Relaxed crystal structures

V3Ni6Al (P21/m), relaxed in r2SCAN:
{"group": "P2_1/m", "cell": {"a": 7.975, "b": 3.574, "c": 7.988, "beta": 89.97}, "sites": [["V", "2e", 0.0528, 0.25, 0.4012], ["V", "2e", 0.2526, 0.25, -0.0003], ["V", "2e", 0.8473, 0.25, 0.789], ["Ni", "2e", 0.1475, 0.25, 0.7065], ["Ni", "2e", 0.3601, 0.25, 0.3038], ["Ni", "2e", 0.5512, 0.25, 0.9018], ["Ni", "2e", 0.6558, 0.25, 0.1879], ["Ni", "2e", 0.7407, 0.25, 0.4905], ["Ni", "2e", 0.9522, 0.25, 0.0972], ["Al", "2e", 0.4426, 0.25, 0.6168]]}
